Relaxed structures from a DFT study of Cu on Zn's site at the I2 stacking fault on (0001) in ZnO (P63mc)

They can include metastable forms and reference structures, such as a clean host or a free molecule. Learned potentials proposed many of the starting structures, and made any amorphous part.

A guest at one site (CuO120Zn119, charge -1, net moment 0.2 μB), relaxed in r2SCAN:
240
Lattice="9.7068 -5.6042 0 0 11.2085 0 -1.6178 -0.934 26.0828" pbc="T T T"
O 4.853 -2.802 1.961
O 8.089 -2.802 1.96
O 0 0 1.961
O 3.236 0 1.961
O 6.471 0 1.961
O 1.618 2.802 1.961
O 4.853 2.802 1.96
O 8.088 2.801 1.961
O 0 5.604 1.961
O 3.236 5.604 1.961
O 6.47 5.604 1.961
O 1.618 8.406 1.96
Zn 6.471 -3.736 2.592
Zn 1.618 -0.934 2.591
Zn 4.853 -0.934 2.593
Zn 8.089 -0.934 2.592
Zn 0 1.868 2.591
Zn 3.236 1.868 2.593
Zn 6.471 1.868 2.593
Zn 1.618 4.67 2.593
Zn 4.853 4.669 2.593
Zn 8.089 4.67 2.591
Zn 0 7.472 2.592
Zn 3.236 7.472 2.592
O 6.471 -3.737 4.566
O 1.619 -0.935 4.565
O 4.854 -0.934 4.568
O 8.088 -0.934 4.566
O 0 1.869 4.565
O 3.236 1.868 4.567
O 6.47 1.868 4.568
O 1.618 4.67 4.568
O 4.853 4.669 4.568
O 8.088 4.67 4.565
O -0.001 7.472 4.566
O 3.236 7.471 4.566
Zn 4.853 -2.803 5.203
Zn 8.088 -2.802 5.202
Zn 0 0 5.198
Zn 3.236 0 5.203
Zn 6.471 0 5.204
Zn 1.618 2.802 5.203
Zn 4.853 2.802 5.208
Zn 8.088 2.802 5.203
Zn -0.001 5.604 5.203
Zn 3.236 5.604 5.204
Zn 6.471 5.604 5.203
Zn 1.618 8.405 5.202
O 4.852 -2.803 7.174
O 8.087 -2.801 7.173
O 0 0 7.168
O 3.235 0.001 7.173
O 6.472 0.002 7.175
O 1.619 2.801 7.173
O 4.852 2.801 7.18
O 8.088 2.801 7.174
O -0.002 5.603 7.174
O 3.237 5.604 7.175
O 6.47 5.604 7.174
O 1.617 8.404 7.173
Zn 6.47 -3.737 7.816
Zn 1.616 -0.935 7.812
Zn 4.853 -0.934 7.814
Zn 8.088 -0.935 7.818
Zn -0.001 1.867 7.812
Zn 3.234 1.867 7.822
Zn 6.472 1.869 7.82
Zn 1.618 4.67 7.814
Zn 4.854 4.67 7.82
Zn 8.091 4.671 7.815
Zn -0.001 7.472 7.816
Zn 3.235 7.472 7.818
O 6.469 -3.738 9.784
O 1.618 -0.94 9.776
O 4.857 -0.936 9.778
O 8.087 -0.934 9.787
O -0.005 1.871 9.776
O 3.233 1.867 9.791
O 6.472 1.869 9.79
O 1.618 4.674 9.778
O 4.855 4.67 9.79
O 8.091 4.671 9.777
O -0.002 7.471 9.784
O 3.235 7.471 9.787
Zn 4.852 -2.8 10.429
Zn 8.089 -2.805 10.429
Zn 0.012 0.007 10.449
Zn 3.227 -0.005 10.438
Zn 6.468 0 10.432
Zn 1.609 2.797 10.438
Zn 4.851 2.801 10.432
Zn 8.093 2.81 10.432
Zn 0.001 5.602 10.429
Zn 3.234 5.601 10.432
Zn 6.48 5.603 10.432
Zn 1.615 8.407 10.429
O 4.859 -2.821 12.403
O 8.072 -2.799 12.404
O 3.307 -0.073 12.387
O -0.013 -0.008 12.388
O 6.477 0.004 12.407
O 4.855 2.803 12.408
O 8.091 2.806 12.405
O 1.591 2.9 12.387
O -0.013 5.618 12.403
O 3.242 5.607 12.407
O 6.476 5.604 12.405
O 1.612 8.39 12.404
Zn 8.125 -4.676 13.03
Zn 3.23 -1.895 13.045
Zn 6.459 -1.864 13.037
Zn 4.842 0.931 13.044
Zn 8.085 0.947 13.041
Cu 1.759 1.015 12.989
Zn -0.026 3.744 13.045
Zn 3.228 3.728 13.044
Zn 6.477 3.739 13.037
Zn 1.615 6.525 13.037
Zn 4.863 6.528 13.041
Zn 0.013 9.374 13.03
O 8.085 -4.666 15.019
O 3.235 -1.881 15.028
O 6.464 -1.865 15.021
O 4.863 0.935 15.027
O 8.089 0.935 15.025
O -0.011 3.741 15.028
O 3.242 3.744 15.027
O 6.475 3.738 15.022
O 1.617 6.531 15.021
O 4.855 6.538 15.025
O 0.001 9.334 15.019
O 1.627 0.939 15.059
Zn 6.474 -3.734 15.644
Zn 1.617 -0.916 15.623
Zn 4.844 -0.933 15.646
Zn 0.015 1.858 15.623
Zn 3.231 1.865 15.632
Zn 1.614 4.661 15.646
Zn 8.098 4.675 15.639
Zn 0.003 7.473 15.644
Zn 8.081 -0.932 15.651
Zn 6.474 1.872 15.65
Zn 4.858 4.67 15.65
Zn 3.233 7.464 15.651
O 6.47 -3.735 17.627
O 1.618 -0.94 17.623
O 4.853 -0.935 17.629
O 8.086 -0.932 17.632
O -0.005 1.871 17.623
O 3.244 1.873 17.629
O 6.474 1.87 17.631
O 1.617 4.67 17.629
O 4.856 4.672 17.631
O 8.089 4.67 17.623
O 0.001 7.471 17.627
O 3.236 7.468 17.632
Zn 8.092 -4.669 18.244
Zn 3.232 -1.868 18.245
Zn 1.619 0.935 18.225
Zn 4.854 0.935 18.248
Zn -0.001 3.733 18.245
Zn 3.236 3.736 18.248
Zn 0.003 9.342 18.244
Zn 6.47 -1.869 18.251
Zn 8.091 0.935 18.252
Zn 6.474 3.738 18.251
Zn 1.617 6.537 18.251
Zn 4.855 6.539 18.252
O 8.088 -4.671 20.228
O 3.236 -1.869 20.23
O 6.471 -1.869 20.233
O 1.618 0.934 20.218
O 4.855 0.933 20.232
O 8.09 0.934 20.234
O 0 3.737 20.23
O 3.236 3.738 20.232
O 6.472 3.736 20.233
O 1.617 6.538 20.233
O 4.854 6.538 20.234
O -0.001 9.34 20.228
Zn 1.618 -0.931 20.846
Zn 0.003 1.866 20.846
Zn 3.233 1.867 20.846
Zn 6.473 -3.737 20.855
Zn 4.852 -0.934 20.853
Zn 8.09 -0.935 20.854
Zn 6.471 1.868 20.855
Zn 1.617 4.669 20.853
Zn 4.854 4.67 20.855
Zn 8.09 4.671 20.853
Zn 0.001 7.474 20.855
Zn 3.236 7.473 20.854
O 6.472 -3.736 22.836
O 1.618 -0.933 22.829
O 4.853 -0.934 22.835
O 8.089 -0.934 22.835
O 0.001 1.868 22.829
O 3.235 1.868 22.83
O 6.471 1.868 22.836
O 1.618 4.67 22.835
O 4.854 4.67 22.836
O 8.09 4.67 22.834
O 0 7.473 22.836
O 3.236 7.472 22.835
Zn 8.091 -4.67 23.458
Zn 3.234 -1.867 23.457
Zn 6.471 -1.868 23.46
Zn 1.618 0.934 23.456
Zn 4.852 0.935 23.457
Zn 8.089 0.934 23.46
Zn 0 3.734 23.457
Zn 3.236 3.735 23.457
Zn 6.472 3.737 23.46
Zn 1.618 6.538 23.46
Zn 4.854 6.538 23.46
Zn 0.001 9.341 23.458
O 8.089 -4.67 25.438
O 3.235 -1.868 25.438
O 6.471 -1.868 25.439
O 1.618 0.934 25.436
O 4.853 0.934 25.438
O 8.089 0.934 25.439
O 0 3.735 25.438
O 3.235 3.735 25.438
O 6.471 3.736 25.44
O 1.618 6.538 25.439
O 4.853 6.538 25.439
O 0 9.34 25.438
Zn 3.235 -3.736 26.066
Zn 6.471 -3.737 26.066
Zn 1.618 -0.934 26.066
Zn 4.853 -0.934 26.066
Zn 0 1.868 26.066
Zn 3.235 1.868 26.066
Zn 6.47 1.867 26.066
Zn -1.618 4.67 26.066
Zn 1.618 4.669 26.066
Zn 4.853 4.67 26.066
Zn 0 7.472 26.066
Zn -1.618 10.274 26.066

A guest at one site (CuO120Zn119, charge -1, net moment 0.4 μB), relaxed in r2SCAN:
240
Lattice="9.7068 -5.6042 0 0 11.2085 0 -1.6178 -0.934 26.0828" pbc="T T T"
O 4.853 -2.802 1.963
O 8.088 -2.802 1.962
O 0 0 1.96
O 3.237 0 1.962
O 6.471 0 1.963
O 1.619 2.803 1.962
O 4.854 2.802 1.963
O 8.089 2.801 1.962
O 0 5.603 1.963
O 3.236 5.604 1.963
O 6.47 5.605 1.962
O 1.618 8.405 1.962
Zn 6.471 -3.736 2.596
Zn 1.618 -0.934 2.593
Zn 4.854 -0.934 2.598
Zn 8.089 -0.934 2.598
Zn 0 1.868 2.593
Zn 3.236 1.868 2.596
Zn 6.471 1.868 2.598
Zn 1.618 4.67 2.598
Zn 4.853 4.67 2.598
Zn 8.089 4.67 2.593
Zn 0 7.471 2.596
Zn 3.236 7.472 2.598
O 6.47 -3.736 4.569
O 1.619 -0.935 4.564
O 4.854 -0.934 4.571
O 8.089 -0.933 4.571
O 0 1.869 4.564
O 3.237 1.869 4.569
O 6.471 1.868 4.571
O 1.618 4.671 4.571
O 4.853 4.67 4.571
O 8.088 4.67 4.564
O 0 7.471 4.569
O 3.236 7.472 4.571
Zn 4.853 -2.802 5.21
Zn 8.09 -2.803 5.206
Zn 0 0 5.2
Zn 3.234 0 5.206
Zn 6.471 0 5.21
Zn 1.617 2.801 5.206
Zn 4.854 2.802 5.21
Zn 8.09 2.803 5.206
Zn 0 5.604 5.21
Zn 3.236 5.604 5.21
Zn 6.473 5.604 5.206
Zn 1.617 8.407 5.206
O 4.85 -2.8 7.182
O 8.087 -2.804 7.174
O 0 0 7.164
O 3.235 0.003 7.174
O 6.471 0 7.181
O 1.62 2.8 7.174
O 4.856 2.804 7.182
O 8.092 2.801 7.174
O 0 5.601 7.182
O 3.236 5.604 7.181
O 6.472 5.607 7.174
O 1.615 8.405 7.174
Zn 6.471 -3.736 7.817
Zn 1.61 -0.93 7.829
Zn 4.848 -0.93 7.82
Zn 8.089 -0.94 7.82
Zn 0 1.859 7.829
Zn 3.236 1.868 7.817
Zn 6.477 1.871 7.82
Zn 1.619 4.664 7.82
Zn 4.859 4.674 7.82
Zn 8.097 4.675 7.83
Zn 0 7.472 7.817
Zn 3.23 7.475 7.82
O 6.462 -3.731 9.789
O 1.666 -0.961 9.774
O 4.859 -0.931 9.791
O 8.084 -0.932 9.791
O 0 1.923 9.773
O 3.245 1.873 9.789
O 6.472 1.862 9.791
O 8.043 4.644 9.774
O 1.624 4.673 9.791
O 4.848 4.674 9.791
O 0 7.461 9.789
O 3.235 7.466 9.791
Zn 4.845 -2.797 10.418
Zn 8.093 -2.814 10.419
Zn 3.224 0.002 10.419
Zn 6.472 0 10.424
Zn 1.614 2.79 10.419
Zn 4.862 2.807 10.418
Zn 8.097 2.813 10.418
Zn 0 5.594 10.418
Zn 3.236 5.604 10.424
Zn 6.485 5.605 10.418
Zn 1.61 8.416 10.419
Cu 0.005 0.003 10.483
O 4.849 -2.8 12.403
O 8.083 -2.799 12.406
O 3.242 0.003 12.406
O 6.471 0 12.408
O 1.624 2.805 12.406
O 4.858 2.804 12.403
O 8.089 2.795 12.406
O 0 5.599 12.403
O 3.235 5.604 12.408
O 6.465 5.607 12.406
O 1.617 8.399 12.406
O 0 0 12.465
Zn 8.089 -4.671 13.026
Zn 3.229 -1.865 13.029
Zn 6.467 -1.869 13.032
Zn 1.618 0.934 13.025
Zn 4.855 0.937 13.032
Zn 8.091 0.93 13.032
Zn 0 3.729 13.029
Zn 3.239 3.736 13.032
Zn 6.477 3.739 13.029
Zn 1.615 6.535 13.032
Zn 4.851 6.542 13.032
Zn 0 9.34 13.026
O 8.083 -4.667 15.021
O 3.234 -1.868 15.015
O 6.468 -1.867 15.018
O 1.624 0.937 15.021
O 4.856 0.936 15.018
O 8.089 0.93 15.018
O 0 3.734 15.015
O 3.239 3.737 15.018
O 6.472 3.737 15.015
O 1.617 6.534 15.018
O 4.85 6.54 15.018
O 0 9.333 15.021
Zn 6.469 -3.735 15.645
Zn 1.614 -0.932 15.638
Zn 4.85 -0.932 15.642
Zn 8.089 -0.938 15.642
Zn 0 1.863 15.638
Zn 3.238 1.869 15.645
Zn 6.474 1.869 15.642
Zn 1.618 4.666 15.642
Zn 4.856 4.672 15.642
Zn 8.093 4.672 15.639
Zn 0 7.469 15.645
Zn 3.232 7.474 15.642
O 6.469 -3.735 17.625
O 1.618 -0.934 17.621
O 4.853 -0.934 17.622
O 8.089 -0.935 17.622
O 0 1.868 17.621
O 3.237 1.869 17.625
O 6.472 1.868 17.622
O 1.618 4.669 17.622
O 4.854 4.671 17.622
O 8.089 4.67 17.621
O 0 7.47 17.625
O 3.235 7.472 17.622
Zn 8.089 -4.67 18.246
Zn 3.234 -1.868 18.248
Zn 6.47 -1.867 18.249
Zn 1.618 0.934 18.246
Zn 4.854 0.934 18.249
Zn 8.089 0.933 18.249
Zn 0 3.735 18.248
Zn 3.236 3.737 18.249
Zn 6.472 3.737 18.248
Zn 1.618 6.537 18.249
Zn 4.852 6.538 18.249
Zn 0 9.34 18.246
O 8.089 -4.67 20.227
O 3.235 -1.868 20.227
O 6.471 -1.868 20.228
O 1.618 0.934 20.226
O 4.854 0.934 20.228
O 8.088 0.933 20.228
O 0 3.736 20.227
O 3.236 3.736 20.228
O 6.471 3.736 20.228
O 1.618 6.538 20.228
O 4.853 6.538 20.228
O 0 9.34 20.227
Zn 6.471 -3.737 20.854
Zn 1.617 -0.934 20.854
Zn 4.853 -0.934 20.855
Zn 8.089 -0.935 20.855
Zn 0 1.867 20.854
Zn 3.235 1.868 20.854
Zn 6.471 1.868 20.855
Zn 1.617 4.669 20.855
Zn 4.853 4.67 20.855
Zn 8.089 4.67 20.854
Zn 0 7.472 20.854
Zn 3.235 7.472 20.855
O 6.471 -3.736 22.833
O 1.618 -0.934 22.833
O 4.853 -0.934 22.834
O 8.089 -0.934 22.834
O 0 1.868 22.833
O 3.236 1.868 22.833
O 6.471 1.868 22.834
O 1.618 4.67 22.834
O 4.853 4.67 22.834
O 8.089 4.67 22.833
O 0 7.472 22.833
O 3.236 7.472 22.834
Zn 8.089 -4.67 23.461
Zn 3.235 -1.868 23.462
Zn 6.471 -1.868 23.462
Zn 1.618 0.934 23.461
Zn 4.853 0.934 23.462
Zn 8.089 0.934 23.462
Zn 0 3.736 23.462
Zn 3.236 3.736 23.462
Zn 6.471 3.736 23.462
Zn 1.618 6.538 23.462
Zn 4.853 6.538 23.462
Zn 0 9.34 23.461
O 8.089 -4.67 25.439
O 3.236 -1.868 25.439
O 6.471 -1.868 25.439
O 1.618 0.934 25.439
O 4.853 0.933 25.439
O 8.089 0.933 25.439
O 0 3.736 25.439
O 3.235 3.736 25.439
O 6.47 3.736 25.439
O 1.618 6.538 25.439
O 4.853 6.538 25.439
O 0 9.34 25.439
Zn 6.471 -3.736 26.069
Zn 1.618 -0.934 26.069
Zn 4.853 -0.934 26.071
Zn 8.089 -0.935 26.07
Zn 0 1.868 26.069
Zn 3.235 1.868 26.07
Zn 6.471 1.867 26.069
Zn 1.617 4.67 26.071
Zn 4.853 4.67 26.069
Zn 8.089 4.67 26.068
Zn 0 7.471 26.069
Zn 3.235 7.472 26.07

A guest at one site (CuO120Zn119, charge -1, net moment 0.1 μB), relaxed in r2SCAN:
240
Lattice="9.7068 -5.6042 0 0 11.2085 0 -1.6178 -0.934 26.0828" pbc="T T T"
O 4.854 -2.802 1.961
O 8.089 -2.802 1.962
O 0 0 1.962
O 3.236 0 1.96
O 6.471 0 1.96
O 1.619 2.802 1.96
O 4.854 2.802 1.959
O 8.088 2.802 1.96
O 0 5.604 1.961
O 3.236 5.603 1.96
O 6.471 5.603 1.96
O 1.618 8.406 1.962
Zn 6.471 -3.737 2.589
Zn 1.618 -0.934 2.589
Zn 4.854 -0.934 2.589
Zn 8.089 -0.934 2.589
Zn 0.001 1.868 2.589
Zn 3.236 1.868 2.589
Zn 6.471 1.868 2.59
Zn 1.618 4.67 2.589
Zn 4.854 4.669 2.59
Zn 8.089 4.67 2.589
Zn -0.001 7.472 2.589
Zn 3.236 7.471 2.589
O 6.471 -3.737 4.565
O 1.618 -0.934 4.566
O 4.854 -0.934 4.566
O 8.089 -0.934 4.566
O 0 1.868 4.566
O 3.236 1.868 4.566
O 6.471 1.868 4.566
O 1.618 4.67 4.566
O 4.854 4.67 4.566
O 8.088 4.669 4.566
O -0.001 7.472 4.565
O 3.236 7.472 4.566
Zn 4.854 -2.803 5.199
Zn 8.088 -2.802 5.199
Zn -0.001 -0.001 5.198
Zn 3.236 0 5.199
Zn 6.471 0 5.2
Zn 1.618 2.802 5.199
Zn 4.854 2.802 5.2
Zn 8.089 2.802 5.2
Zn 0 5.604 5.199
Zn 3.236 5.604 5.2
Zn 6.471 5.604 5.201
Zn 1.617 8.405 5.199
O 4.854 -2.803 7.172
O 8.087 -2.803 7.172
O -0.001 -0.001 7.171
O 3.236 -0.001 7.172
O 6.471 0 7.173
O 1.618 2.802 7.172
O 4.854 2.802 7.173
O 8.089 2.802 7.174
O -0.001 5.604 7.172
O 3.236 5.604 7.173
O 6.471 5.604 7.174
O 1.617 8.405 7.172
Zn 6.471 -3.737 7.814
Zn 1.617 -0.935 7.808
Zn 4.854 -0.935 7.81
Zn 8.089 -0.935 7.811
Zn -0.001 1.867 7.808
Zn 3.236 1.868 7.81
Zn 6.471 1.868 7.814
Zn 1.617 4.67 7.81
Zn 4.854 4.67 7.814
Zn 8.088 4.67 7.813
Zn -0.001 7.472 7.814
Zn 3.235 7.472 7.811
O 6.47 -3.738 9.784
O 1.617 -0.936 9.777
O 4.854 -0.936 9.779
O 8.09 -0.936 9.781
O -0.002 1.868 9.777
O 3.236 1.868 9.78
O 6.471 1.869 9.784
O 1.617 4.671 9.779
O 4.854 4.669 9.784
O 8.088 4.669 9.783
O -0.002 7.471 9.784
O 3.235 7.474 9.781
Zn 4.852 -2.802 10.429
Zn 8.089 -2.803 10.427
Zn 0.001 0 10.425
Zn 3.234 -0.002 10.421
Zn 6.471 -0.001 10.424
Zn 1.616 2.801 10.421
Zn 4.852 2.801 10.43
Zn 8.089 2.802 10.431
Zn 0 5.603 10.429
Zn 3.235 5.604 10.424
Zn 6.471 5.603 10.431
Zn 1.617 8.406 10.427
O 4.852 -2.805 12.402
O 8.086 -2.804 12.399
O 0.003 0.001 12.392
O 3.235 -0.008 12.389
O 6.474 -0.002 12.392
O 1.611 2.805 12.389
O 4.853 2.801 12.402
O 8.09 2.803 12.405
O -0.002 5.604 12.402
O 3.235 5.607 12.392
O 6.473 5.604 12.405
O 1.615 8.404 12.399
Zn 8.098 -4.672 13.047
Zn 3.233 -1.869 13.046
Zn 6.469 -1.866 13.046
Zn 8.084 0.933 13.048
Zn -0.002 3.733 13.046
Zn 6.469 3.734 13.047
Zn 1.619 6.534 13.046
Zn 4.85 6.534 13.048
Zn 0.003 9.348 13.047
Zn 1.631 0.941 13.06
Zn 4.843 0.93 13.052
Zn 3.227 3.729 13.052
O 8.093 -4.673 15.022
O 3.229 -1.885 15.021
O 6.477 -1.889 15.02
O 1.602 0.924 15.004
O 4.932 0.851 15.002
O 8.094 0.936 15.024
O -0.017 3.738 15.021
O 6.469 3.734 15.024
O 3.203 3.845 15.002
O 4.858 6.541 15.024
O 1.603 6.554 15.02
O 0 9.345 15.022
Cu 3.359 1.939 15.496
Zn 1.63 -0.905 15.646
Zn 0.031 1.863 15.646
Zn 6.48 -3.748 15.657
Zn 4.848 -0.966 15.664
Zn 8.076 -0.932 15.653
Zn 6.46 1.863 15.659
Zn 1.587 4.681 15.664
Zn 4.844 4.663 15.659
Zn 8.091 4.671 15.651
Zn -0.006 7.485 15.657
Zn 3.231 7.459 15.653
O 6.474 -3.739 17.637
O 1.616 -0.937 17.63
O 4.858 -0.947 17.642
O 8.089 -0.935 17.633
O -0.003 1.868 17.63
O 3.249 1.876 17.646
O 6.48 1.866 17.637
O 1.609 4.68 17.642
O 4.856 4.679 17.637
O 8.085 4.668 17.631
O -0.001 7.475 17.637
O 3.235 7.472 17.633
Zn 4.837 0.94 18.228
Zn 1.649 0.952 18.212
Zn 3.233 3.718 18.228
Zn 8.095 -4.673 18.253
Zn 3.231 -1.865 18.255
Zn 6.475 -1.871 18.26
Zn 8.091 0.932 18.258
Zn 0.001 3.73 18.255
Zn 6.466 3.733 18.253
Zn 1.618 6.543 18.26
Zn 4.853 6.541 18.258
Zn 0.001 9.347 18.253
O 8.089 -4.671 20.236
O 3.235 -1.87 20.238
O 6.474 -1.871 20.242
O 1.615 0.932 20.221
O 4.861 0.929 20.232
O 8.093 0.933 20.241
O -0.002 3.736 20.238
O 3.235 3.745 20.232
O 6.473 3.737 20.237
O 1.618 6.542 20.242
O 4.855 6.541 20.241
O -0.001 9.34 20.236
Zn 1.618 -0.927 20.848
Zn 0.007 1.864 20.848
Zn 3.236 1.868 20.825
Zn 6.474 -3.738 20.859
Zn 4.854 -0.932 20.851
Zn 8.09 -0.934 20.86
Zn 6.469 1.866 20.851
Zn 1.62 4.669 20.851
Zn 4.851 4.669 20.851
Zn 8.089 4.67 20.856
Zn 0 7.475 20.859
Zn 3.237 7.473 20.86
O 6.472 -3.737 22.842
O 1.618 -0.934 22.835
O 4.854 -0.935 22.837
O 8.089 -0.934 22.843
O 0 1.868 22.835
O 3.236 1.868 22.821
O 6.473 1.869 22.837
O 1.617 4.671 22.837
O 4.855 4.671 22.837
O 8.09 4.67 22.839
O 0 7.473 22.842
O 3.236 7.472 22.843
Zn 4.851 0.936 23.45
Zn 3.236 3.732 23.45
Zn 8.092 -4.67 23.459
Zn 3.235 -1.867 23.457
Zn 6.47 -1.868 23.46
Zn 1.622 0.936 23.45
Zn 8.088 0.935 23.46
Zn 0.001 3.734 23.458
Zn 6.471 3.736 23.458
Zn 1.618 6.537 23.46
Zn 4.854 6.537 23.46
Zn 0.002 9.342 23.459
O 8.09 -4.671 25.441
O 3.235 -1.868 25.44
O 6.471 -1.868 25.442
O 1.619 0.934 25.435
O 4.853 0.934 25.435
O 8.089 0.934 25.442
O 0 3.735 25.44
O 3.236 3.735 25.435
O 6.471 3.736 25.44
O 1.618 6.538 25.442
O 4.854 6.538 25.442
O 0 9.341 25.441
Zn 3.236 -3.736 26.065
Zn 6.472 -3.737 26.065
Zn 1.618 -0.932 26.063
Zn 4.853 -0.932 26.063
Zn 0.002 1.867 26.063
Zn 3.236 1.868 26.062
Zn 6.469 1.867 26.063
Zn -1.617 4.67 26.065
Zn 1.619 4.669 26.063
Zn 4.852 4.669 26.063
Zn 8.089 4.67 26.065
Zn 0 7.472 26.065
